Relaxed structures from a DFT study of an O vacancy near the interface of amorphous Al2O3 on amorphous In3GaZn2O8

They can include metastable forms and reference structures, such as a clean host or a free molecule. Learned potentials proposed many of the starting structures, and made any amorphous part.

A periodic cell (Al52Ga10In30O157Zn20, charge +2), relaxed in r2SCAN:
269
Lattice="11 0 0 0 11 0 0 0 26.1985" pbc="T T T"
O 0.368 10.141 0.245
In 8.3 3.486 0.337
O 7.534 9.441 0.305
In 2.514 3.757 0.58
O 5.568 7.117 0.625
Zn 6.854 0.195 0.796
Zn 3.543 0.362 0.758
Ga 5.725 5.222 1.044
O 9.277 5.17 0.969
In 3.501 7.457 1.121
In 9.407 9.164 1.149
O 5.959 3.171 1.161
O 1.357 7.781 1.219
O 3.843 5.206 1.431
In 0.119 6.073 1.429
Zn 0.036 2.506 1.617
O 9.175 2.257 1.755
O 3.259 9.711 1.757
O 3.278 2.068 1.884
Zn 1.315 9.736 2.014
O 1.02 4.062 2.293
O 9.465 7.496 2.445
O 5.84 0.091 2.466
O 0.829 0.822 2.616
Zn 8.478 5.733 2.64
O 6.555 5.601 2.741
O 8.877 10.54 2.683
In 5.322 2.114 2.8
O 4.012 7.276 3.198
Ga 2.334 1.596 3.431
Zn 4.031 5.109 3.397
Ga 10.355 0.114 3.613
Zn 8.878 2.734 3.568
In 4.283 9.536 3.561
O 0.585 6.573 3.694
O 0.231 9.436 3.747
O 7.169 1.974 3.974
O 9.426 4.532 4.02
O 4.648 3.475 4.231
Ga 10.175 7.747 4.184
In 7.234 10.726 4.162
O 3.565 0.46 4.263
Zn 2.362 7.15 4.29
In 0.602 4.53 4.36
O 6.08 8.982 4.388
In 6.346 6.883 4.458
O 10.104 1.518 4.779
O 1.745 2.691 4.8
O 2.643 5.329 4.865
O 8.471 7.177 5.001
O 2.996 8.706 5.284
Zn 1.168 9.325 5.51
O 8.771 10.18 5.625
In 6.263 2.836 5.669
O 6.743 4.93 5.666
O 6.303 0.574 6.027
In 8.825 5.027 6.012
Zn 4.169 0.625 6.078
O 10.807 8.028 6.07
Zn 1 1.653 6.246
In 3.122 3.887 6.17
O 5.29 6.951 6.277
O 10.956 4.803 6.438
In 9.006 1.048 6.531
O 1.474 10.784 6.63
O 4.448 2.441 6.74
O 8.17 2.984 6.788
In 8.664 8.454 6.836
In 4.245 8.475 6.985
Zn 5.794 5.44 7.318
Zn 0.014 6.516 7.358
O 1.942 2.83 7.609
O 9.007 6.481 7.615
O 4.252 10.444 7.65
O 10.726 1.31 7.785
In 6.306 10.907 8.077
O 4.08 4.809 8.168
O 7.002 8.852 8.155
Ga 0.515 10.59 8.162
O 8.21 0.707 8.46
O 9.969 9.55 8.622
O 5.809 1.843 8.9
In 3.741 2.707 8.858
In 7.658 2.844 8.884
O 6.78 4.84 8.942
In 0.301 3.111 8.971
O 3.807 8.091 9.016
Zn 8.551 5.652 9.28
O 0.47 7.056 9.275
O 9.409 3.892 9.594
Zn 2.311 7.13 9.614
O 1.487 10.124 9.644
In 3.654 10.097 9.8
Ga 10.242 8.263 9.965
In 4.942 5.16 10.111
In 9.243 0.179 10.188
O 3.314 1.15 10.233
O 1.895 3.697 10.159
In 6.772 8.441 10.239
O 5.822 10.343 10.248
O 8.657 7.298 10.386
O 10.721 1.593 10.505
Zn 1.397 0.737 10.776
Zn 5.963 1.51 10.838
O 4.723 3.26 10.822
O 7.904 1.665 10.957
O 3.17 6.214 11.115
O 6.011 6.633 11.075
O 9.962 9.523 11.389
In 9.314 2.915 11.83
Ga 3.542 2.225 11.944
In 1.754 4.823 11.898
O 3.63 9.488 11.928
Zn 8.039 6.344 12.093
In 4.475 7.506 12.277
O 10.882 4.069 12.396
O 2.149 1.021 12.519
O 7.964 4.506 12.476
O 6.278 8.706 12.523
O 5.111 1.311 12.696
Zn 5.364 10.384 12.745
O 3.031 3.642 12.997
Ga 9.95 8.951 13.192
O 10.027 1.395 13.304
O 8.665 7.62 13.384
O 0.635 8.272 13.559
In 2.401 9.5 13.628
Ga 0.823 1.351 13.724
O 1.134 5.529 14.049
O 3.424 7.569 13.98
Al 0 4.203 14.148
Ga 5.89 2.086 14.221
O 5.705 3.923 14.161
Al 7.552 4.228 14.192
O 7.702 2.407 14.391
Zn 3.855 4.425 14.471
In 7.146 8.58 14.516
O 6.263 10.505 14.59
O 9.386 9.885 14.729
O 1.149 10.822 14.665
O 0.909 2.838 14.77
Al 0.801 7.032 14.841
O 9.433 4.534 14.865
In 9.124 1.07 15.21
O 7.28 5.713 15.271
O 10.221 7.218 15.713
O 3.078 9.412 15.677
Al 3.648 7.66 15.837
O 5.211 1.6 15.909
O 4.049 5.791 15.883
Al 8.972 5.945 15.878
O 5.642 7.709 15.878
Al 6.087 0.07 16.249
O 1.914 6.928 16.181
Al 9.789 8.916 16.222
O 2.99 3.548 16.296
Al 5.786 5.871 16.342
Al 1.806 10.479 16.32
Al 1.203 2.638 16.554
O 8.098 8.466 16.561
O 7.774 0.401 16.746
O 10.351 2.057 16.705
Al 2.326 5.224 16.673
O 2.044 1.125 16.867
Al 4.517 2.888 16.975
O 0.602 4.328 17.025
O 0.254 9.668 16.958
O 5.734 4.19 17.177
O 8.865 5.13 17.44
O 5.482 9.848 17.359
Al 9.753 3.561 17.451
Al 6.558 8.29 17.451
O 8.014 2.865 17.848
O 3.849 7.758 17.835
O 6.626 6.426 17.921
Al 7.256 4.454 18.09
O 2.569 10.229 18.197
Al 7.887 1.199 18.336
Al 4.089 9.405 18.346
O 4.181 2.029 18.449
O 2.509 5.326 18.426
Al 2.509 1.116 18.712
Al 0.798 9.6 18.7
O 1.391 2.582 18.758
Al 2.708 6.977 18.941
Al 1.093 4.388 19.101
O 6.445 0.587 19.175
O 10.16 3.497 19.233
O 1.311 7.987 19.181
O 6.823 8.569 19.215
O 10.142 9.092 19.335
O 9.305 0.867 19.358
Al 10.859 1.847 19.54
O 0.005 5.744 19.503
O 0.786 0.217 19.554
Al 7.196 6.833 19.666
O 7.485 4.755 19.848
Al 5.044 1.539 19.954
Al 9.403 5.048 20.04
Al 10.645 7.44 19.954
O 8.897 6.82 20.059
O 4.517 9.369 20.138
Al 6.363 9.993 20.305
Al 9.447 10.357 20.296
O 3.334 0.87 20.389
O 3.431 6.79 20.533
O 5.918 6.411 20.847
O 5.882 2.85 20.934
O 1.843 4.305 20.877
O 7.943 10.219 21.106
O 0.423 1.92 21.269
Al 6.096 4.661 21.295
Al 4.807 7.773 21.298
O 5.536 0.371 21.409
Al 0.926 0.204 21.478
Al 3.762 10.476 21.499
Al 2.936 5.503 21.62
O 2.045 9.832 21.561
O 9.754 4.679 21.744
O 0.127 7.433 21.668
O 10.383 10.427 21.767
O 6.154 8.78 21.963
Al 1.373 3.101 22.086
O 4.353 4.582 22.189
Al 6.422 1.709 22.259
Al 1.687 8.164 22.417
Al 0.138 5.771 22.584
O 3.619 8.293 22.591
O 8.114 2.156 22.688
Al 7.555 9.509 22.674
O 7.145 4.793 22.812
O 1.92 6.324 22.794
Al 8.701 3.883 22.92
O 2.77 2.4 22.968
O 0.682 4.071 23.322
O 3.939 10.9 23.325
O 0.976 0.44 23.448
Al 4.123 3.408 23.503
O 8.989 8.867 23.5
Al 10.456 9.999 23.463
O 7.023 10.99 23.646
O 5.562 2.37 23.682
Al 2.614 0.878 23.884
O 0.749 8.818 23.901
O 10.119 5.947 24.021
O 5.013 6.418 24.075
Al 8.352 1.244 24.241
Al 6.553 5.72 24.234
Al 4.118 7.869 24.219
Al 5.363 10.749 24.372
Al 9.297 7.381 24.506
O 9.791 0.295 24.601
O 9.272 3.475 24.565
O 5.37 9.05 24.836
Al 10.955 4.117 24.916
O 7.578 7.062 24.853
O 3.991 3.401 25.283
Al 0.468 0.72 25.382
O 2.808 8.046 25.378
O 2.293 0.753 25.57
Al 5.657 2.588 25.597
O 6.564 4.553 25.572
O 7.423 1.746 25.668
Al 1.017 8.461 25.673
O 5.147 0.74 25.84
Al 6.548 8.161 25.832
O 0.365 2.472 25.85
O 10.251 7.854 25.904
O 1.047 5.058 25.972

A periodic cell (Al52Ga10In30O157Zn20, charge +2), relaxed in r2SCAN:
269
Lattice="11 0 0 0 11 0 0 0 26.1985" pbc="T T T"
O 0.368 10.131 0.232
In 8.32 3.459 0.315
O 7.539 9.426 0.296
In 2.528 3.73 0.579
O 5.587 7.097 0.633
Zn 3.555 0.343 0.742
Zn 6.852 0.177 0.787
O 9.287 5.141 0.97
Ga 5.744 5.203 1.041
In 3.504 7.418 1.093
In 9.412 9.156 1.135
O 5.977 3.151 1.158
O 1.357 7.774 1.217
O 3.861 5.177 1.42
In 0.11 6.075 1.403
Zn 0.048 2.432 1.579
O 9.185 2.205 1.721
O 3.284 9.684 1.724
O 3.304 2.03 1.894
Zn 1.343 9.732 1.985
O 1.045 3.971 2.261
O 9.454 7.482 2.436
O 5.872 0.052 2.473
O 0.858 0.779 2.613
Zn 8.492 5.686 2.642
O 8.905 10.498 2.699
In 5.341 2.084 2.792
O 6.566 5.589 2.757
O 4.006 7.25 3.158
Ga 2.368 1.54 3.439
Zn 4.105 5.118 3.394
Zn 8.893 2.681 3.534
In 4.345 9.479 3.503
Ga 10.382 0.087 3.614
O 0.572 6.514 3.684
O 0.266 9.408 3.741
O 7.181 1.939 3.95
O 9.436 4.48 3.996
Ga 10.197 7.743 4.149
O 3.599 0.384 4.245
O 4.695 3.472 4.226
Zn 2.361 7.11 4.241
In 7.292 10.688 4.184
In 0.638 4.415 4.278
O 6.131 8.943 4.375
In 6.45 6.861 4.495
O 10.09 1.489 4.756
O 1.788 2.59 4.845
O 2.641 5.282 4.821
O 8.568 7.144 5.055
O 3.038 8.658 5.229
Zn 1.264 9.383 5.451
In 6.319 2.803 5.651
O 6.815 4.894 5.67
O 8.853 10.116 5.666
Zn 4.296 0.541 6.017
O 6.415 0.547 6.042
In 8.874 4.903 6.018
O 10.934 8.048 6.052
In 3.16 3.875 6.152
O 0.025 4.608 6.333
O 5.315 6.9 6.261
Zn 1.176 1.572 6.384
In 9.104 0.994 6.56
O 4.483 2.371 6.66
O 8.214 2.916 6.808
O 1.573 10.674 6.754
Zn 0.101 6.382 6.866
In 4.247 8.43 6.944
In 8.796 8.399 6.925
Zn 5.878 5.423 7.325
O 9.246 6.381 7.625
O 4.367 10.403 7.593
O 1.989 2.869 7.674
O 10.822 1.193 7.83
O 4.15 4.723 8.068
O 7.08 8.76 8.134
In 6.402 10.829 8.089
Ga 0.542 10.436 8.245
O 8.298 0.63 8.493
In 3.894 2.599 8.723
O 10.069 9.312 8.695
O 5.873 1.771 8.948
In 7.701 2.812 8.909
O 6.825 4.82 8.948
O 3.767 8.118 8.952
In 0.381 2.965 9.11
Zn 8.634 5.598 9.283
O 9.478 3.824 9.6
O 1.531 9.877 9.722
Zn 2.215 7.579 9.831
In 3.757 10.141 9.763
O 3.152 1.128 9.997
In 4.816 5.235 10.042
Ga 10.227 8.196 10.222
In 6.777 8.36 10.214
O 5.88 10.25 10.196
In 9.178 0.18 10.309
O 1.855 3.729 10.376
O 0.546 6.956 10.402
O 8.621 7.229 10.419
O 10.768 1.457 10.55
O 4.6 3.297 10.728
Zn 1.424 0.505 10.825
Zn 5.872 1.7 10.949
O 7.869 1.737 10.95
O 3.208 6.344 11.054
O 5.998 6.594 11.058
O 9.831 9.558 11.493
Ga 3.005 2.772 11.613
In 1.465 5.321 11.823
In 9.259 2.943 11.888
O 3.625 9.516 11.913
Zn 8.014 6.356 12.143
In 4.493 7.511 12.283
O 2.113 1.329 12.403
O 10.832 4.088 12.375
O 7.91 4.523 12.519
O 6.276 8.684 12.536
O 5.193 1.284 12.692
Zn 5.424 10.406 12.741
O 2.89 4.111 12.865
O 10.006 1.421 13.317
Ga 9.912 9.006 13.293
O 8.665 7.627 13.45
In 2.446 9.489 13.645
Ga 0.82 1.456 13.673
O 0.611 8.391 13.669
O 0.914 5.709 13.967
O 3.439 7.574 13.992
Al 10.954 4.272 14.115
Ga 5.845 2.096 14.191
O 5.658 3.94 14.197
Al 7.506 4.243 14.234
O 7.668 2.434 14.413
Zn 3.827 4.527 14.389
In 7.099 8.546 14.549
O 6.259 10.458 14.629
O 1.271 10.941 14.59
O 0.901 2.933 14.745
O 9.378 9.951 14.802
O 9.402 4.555 14.899
Al 0.726 7.119 14.92
In 9.098 1.116 15.226
O 7.252 5.739 15.3
O 3.041 9.406 15.705
O 10.172 7.274 15.807
O 5.205 1.6 15.902
O 4.03 5.798 15.907
Al 8.947 5.971 15.906
Al 3.63 7.663 15.857
O 5.606 7.711 15.914
O 1.897 6.912 16.188
Al 6.085 0.077 16.258
O 2.975 3.557 16.285
Al 9.736 8.977 16.294
Al 1.797 10.533 16.289
Al 5.76 5.876 16.373
Al 1.194 2.676 16.516
O 8.049 8.503 16.595
O 10.352 2.092 16.689
Al 2.342 5.225 16.695
O 7.767 0.42 16.767
O 2.02 1.164 16.871
Al 4.509 2.894 16.948
O 0.252 9.726 16.941
O 0.604 4.344 17.057
O 5.724 4.197 17.194
O 5.462 9.869 17.382
Al 9.75 3.584 17.456
O 8.854 5.151 17.468
Al 6.518 8.305 17.477
O 8.012 2.883 17.855
O 6.606 6.434 17.946
O 3.829 7.779 17.85
Al 7.245 4.465 18.105
O 2.557 10.271 18.202
Al 7.878 1.221 18.346
O 4.176 2.045 18.436
O 2.514 5.335 18.445
Al 4.064 9.43 18.353
Al 2.506 1.149 18.706
Al 0.797 9.629 18.683
O 1.387 2.593 18.801
Al 2.692 6.991 18.95
Al 1.087 4.398 19.1
O 6.44 0.605 19.186
O 10.152 3.511 19.241
O 1.301 8.013 19.173
O 6.803 8.578 19.235
O 10.125 9.104 19.298
O 9.296 0.887 19.367
O 0.003 5.76 19.506
O 0.763 0.222 19.571
Al 10.854 1.864 19.557
Al 7.19 6.845 19.678
Al 5.035 1.558 19.942
O 7.48 4.767 19.863
Al 10.64 7.458 19.945
Al 9.4 5.064 20.041
O 8.892 6.836 20.069
O 4.505 9.388 20.145
Al 6.356 10.011 20.307
Al 9.448 10.366 20.284
O 3.332 0.893 20.387
O 3.42 6.807 20.538
O 5.875 2.866 20.924
O 1.836 4.319 20.884
O 5.91 6.422 20.859
O 7.945 10.218 21.101
O 0.408 1.923 21.29
Al 6.093 4.674 21.294
Al 4.798 7.79 21.292
O 5.533 0.387 21.413
Al 0.918 0.206 21.477
Al 3.76 10.501 21.493
Al 2.936 5.511 21.621
O 2.05 9.844 21.568
O 9.753 4.687 21.747
O 0.134 7.443 21.659
O 10.382 10.414 21.762
O 6.143 8.79 21.968
Al 1.379 3.104 22.082
Al 6.415 1.732 22.243
O 4.35 4.587 22.192
Al 1.694 8.167 22.412
Al 0.147 5.773 22.573
O 3.618 8.285 22.597
O 8.111 2.144 22.688
Al 7.56 9.495 22.662
O 7.145 4.785 22.81
O 1.921 6.33 22.796
Al 8.702 3.873 22.913
O 2.774 2.396 22.965
O 0.697 4.077 23.318
O 3.942 10.896 23.324
O 0.977 0.435 23.453
Al 4.123 3.409 23.502
O 8.991 8.848 23.491
Al 10.452 9.98 23.453
O 5.566 2.374 23.677
O 7.027 10.956 23.654
Al 2.619 0.876 23.883
O 0.75 8.812 23.898
O 10.149 5.951 24.025
O 5.013 6.398 24.098
Al 8.335 1.198 24.224
Al 6.557 5.704 24.235
Al 4.117 7.849 24.216
Al 5.365 10.725 24.365
Al 9.301 7.369 24.499
O 9.786 0.274 24.588
O 9.28 3.498 24.558
O 7.584 7.046 24.85
O 5.362 9.031 24.845
Al 10.963 4.129 24.904
O 3.997 3.384 25.283
Al 0.469 0.709 25.351
O 2.802 8.02 25.369
O 2.296 0.748 25.569
Al 5.667 2.577 25.589
O 6.576 4.535 25.571
O 7.428 1.73 25.652
Al 1.017 8.45 25.664
O 5.157 0.725 25.831
O 0.366 2.46 25.822
Al 6.552 8.143 25.829
O 10.254 7.835 25.905
O 1.059 5.046 25.981

A periodic cell (Al52Ga10In30O157Zn20, charge +2), relaxed in r2SCAN:
269
Lattice="11 0 0 0 11 0 0 0 26.1985" pbc="T T T"
In 8.305 3.403 0.327
O 7.544 9.395 0.315
O 0.351 10.075 0.26
In 2.571 3.804 0.592
Zn 3.513 0.366 0.75
O 5.599 7.109 0.666
Zn 6.801 0.138 0.783
O 9.163 5.159 0.91
Ga 5.774 5.213 1.045
In 0.028 6.047 1.104
In 9.433 9.144 1.102
O 5.95 3.131 1.187
In 3.521 7.457 1.162
O 1.35 7.712 1.248
O 3.892 5.217 1.446
Zn 0.076 2.563 1.623
O 9.223 2.279 1.81
O 3.273 9.718 1.784
O 3.266 2.102 1.864
Zn 1.341 9.694 2.024
O 0.945 4.269 2.239
O 9.642 7.402 2.388
O 5.899 0.046 2.51
O 0.834 0.825 2.6
Zn 8.534 5.645 2.662
O 8.957 10.436 2.73
O 6.602 5.623 2.765
In 5.322 2.08 2.857
O 4.045 7.319 3.22
Ga 2.35 1.575 3.411
Zn 4.189 5.178 3.41
Ga 10.398 0.131 3.646
Zn 8.908 2.76 3.624
In 4.399 9.572 3.565
O 0.3 9.457 3.81
O 7.188 1.973 3.96
O 9.501 4.571 4.048
Ga 10.146 7.893 4.089
O 3.669 0.539 4.218
In 7.356 10.713 4.22
O 4.743 3.524 4.279
In 0.671 4.654 4.337
In 6.519 6.897 4.513
O 6.18 8.997 4.485
O 0.595 6.875 4.648
Zn 2.638 7.184 4.617
O 1.735 2.732 4.703
O 10.096 1.522 4.808
O 2.716 5.298 4.791
O 8.645 7.317 5.069
O 3.272 8.846 5.367
Zn 1.405 9.381 5.46
O 6.912 4.926 5.642
O 9.04 10.069 5.635
In 6.349 2.77 5.732
In 3.234 3.787 6.053
In 8.955 4.98 6.106
Zn 3.593 0.535 6.21
O 6.831 0.634 6.155
Zn 0.885 1.718 6.169
O 5.236 6.826 6.173
O 0.069 4.774 6.453
O 1.708 10.961 6.497
In 8.994 0.979 6.6
O 4.483 2.249 6.672
Zn 0.217 6.674 6.809
O 8.296 3.02 6.853
O 0.399 8.585 6.957
In 4.668 8.518 7.058
In 8.772 8.548 7.055
Zn 5.899 5.395 7.267
O 1.983 2.808 7.493
O 9.288 6.569 7.591
O 10.793 1.098 7.745
O 4.383 10.486 7.659
Ga 0.576 10.264 7.976
O 4.212 4.715 8.057
O 6.869 8.825 8.057
In 6.346 0.053 8.162
O 8.271 0.743 8.578
In 3.775 2.717 8.809
O 5.881 1.983 8.943
In 7.77 2.917 8.947
In 0.348 3.03 8.86
O 6.911 4.949 8.914
O 9.886 9.528 8.894
O 3.936 8.128 9.025
Zn 8.723 5.747 9.258
O 1.574 10.058 9.534
O 9.549 3.972 9.586
Zn 2.316 7.501 9.718
In 3.744 10.149 9.793
O 1.936 3.646 10.043
In 4.98 5.233 10.028
O 3.334 1.181 10.174
O 0.605 7.027 10.24
In 6.766 8.46 10.242
In 9.297 0.227 10.307
Ga 10.294 8.284 10.251
O 5.897 10.372 10.253
O 8.635 7.352 10.423
O 10.78 1.664 10.501
Zn 1.425 0.686 10.657
O 4.702 3.358 10.816
Zn 6.023 1.804 10.943
O 7.97 1.835 10.982
O 3.282 6.263 11.017
O 6.061 6.641 11.091
In 1.677 5.01 11.547
O 10.003 9.612 11.59
In 9.449 3.075 11.824
Ga 3.438 2.366 11.889
O 3.604 9.489 11.907
Zn 8.005 6.386 12.113
In 4.501 7.501 12.284
O 2.092 1.126 12.419
O 10.943 4.396 12.48
O 7.98 4.535 12.472
O 6.247 8.751 12.523
O 5.037 1.393 12.666
Zn 5.326 10.45 12.708
O 2.862 3.843 12.859
O 9.989 1.487 13.261
Ga 9.947 8.937 13.326
O 8.624 7.631 13.455
In 2.364 9.407 13.604
Ga 0.789 1.341 13.662
O 0.593 8.161 13.705
O 3.402 7.537 13.966
O 5.633 3.973 14.103
Ga 5.804 2.136 14.22
Al 0.063 4.248 14.239
Al 7.511 4.241 14.171
Zn 3.764 4.519 14.35
O 7.621 2.438 14.412
In 7.094 8.631 14.526
O 6.2 10.547 14.563
O 1.129 10.791 14.573
O 0.854 2.78 14.766
O 1.22 5.433 14.769
O 9.351 9.928 14.794
O 9.431 4.546 14.864
Al 0.742 7.082 15.111
In 9.066 1.114 15.184
O 7.239 5.687 15.287
O 3.091 9.452 15.633
O 3.975 5.803 15.837
Al 3.641 7.694 15.845
O 5.13 1.624 15.892
Al 8.925 5.912 15.904
O 10.126 7.244 15.868
O 5.596 7.706 15.855
Al 6.02 0.098 16.227
O 2.896 3.543 16.266
Al 5.716 5.856 16.32
Al 9.688 8.965 16.31
Al 1.774 10.471 16.258
O 1.928 7.134 16.38
Al 2.194 5.252 16.503
Al 1.151 2.612 16.55
O 7.991 8.541 16.584
O 7.705 0.42 16.722
O 10.283 2.013 16.706
O 2 1.1 16.839
O 0.229 9.68 16.931
Al 4.416 2.91 16.95
O 0.479 4.253 17.107
O 5.659 4.19 17.163
O 5.432 9.875 17.351
Al 9.699 3.523 17.465
O 8.807 5.096 17.464
Al 6.461 8.286 17.453
O 7.941 2.845 17.855
O 6.574 6.416 17.905
O 3.921 7.765 17.858
Al 7.185 4.435 18.075
O 2.538 10.213 18.185
Al 7.837 1.177 18.321
O 2.447 5.31 18.304
O 4.133 2.018 18.428
Al 4.064 9.417 18.358
Al 2.472 1.092 18.679
Al 0.776 9.568 18.661
O 1.338 2.528 18.75
Al 2.676 6.95 18.834
Al 1.067 4.363 19.013
O 6.404 0.571 19.188
O 1.286 7.965 19.173
O 6.759 8.554 19.22
O 9.258 0.82 19.339
O 10.079 3.441 19.253
O 10.098 9.051 19.276
O 0.738 0.164 19.543
Al 10.81 1.81 19.528
O 10.979 5.698 19.512
Al 7.154 6.814 19.643
O 7.418 4.741 19.839
Al 5.002 1.537 19.929
Al 10.618 7.404 19.922
Al 9.358 5.013 20.005
O 8.861 6.79 20.023
O 4.479 9.373 20.153
Al 6.329 9.983 20.305
Al 9.415 10.307 20.264
O 3.295 0.863 20.376
O 3.395 6.764 20.461
O 1.863 4.246 20.802
O 5.831 2.843 20.924
O 5.889 6.406 20.855
O 7.918 10.174 21.1
O 0.401 1.864 21.255
Al 6.065 4.655 21.277
Al 4.756 7.758 21.259
Al 0.898 0.151 21.429
O 5.5 0.368 21.418
Al 3.742 10.488 21.486
Al 2.908 5.474 21.55
O 0.078 7.421 21.65
O 2.04 9.806 21.575
O 9.693 4.658 21.718
O 10.361 10.371 21.739
Al 1.388 3.054 22.008
O 6.097 8.767 21.978
Al 6.379 1.714 22.238
O 4.321 4.577 22.189
Al 1.661 8.109 22.386
Al 0.088 5.724 22.53
O 3.579 8.189 22.596
O 8.076 2.111 22.677
O 1.865 6.26 22.73
Al 7.525 9.467 22.663
O 7.109 4.751 22.81
Al 8.669 3.842 22.896
O 2.753 2.359 22.964
O 0.64 3.996 23.235
O 3.908 10.852 23.328
Al 10.445 9.961 23.435
O 0.93 0.392 23.459
Al 4.098 3.389 23.494
O 8.971 8.831 23.49
O 5.539 2.345 23.686
O 7.006 10.93 23.665
Al 2.576 0.832 23.871
O 0.737 8.774 23.896
O 10.091 5.9 23.982
Al 8.319 1.184 24.224
Al 6.539 5.67 24.239
O 4.992 6.362 24.168
Al 4.105 7.82 24.223
Al 5.34 10.709 24.361
O 9.256 3.405 24.537
Al 9.284 7.335 24.456
O 9.756 0.227 24.608
Al 10.97 3.949 24.835
O 7.57 7.022 24.84
O 5.351 9.013 24.848
O 3.982 3.378 25.282
Al 0.434 0.659 25.368
O 2.808 8.014 25.407
O 2.257 0.695 25.563
Al 5.644 2.568 25.604
O 6.563 4.498 25.579
O 7.41 1.69 25.674
Al 1.037 8.436 25.657
O 5.128 0.704 25.842
O 1.066 4.945 25.837
Al 6.547 8.123 25.82
O 0.305 2.395 25.852
O 10.267 7.766 25.879
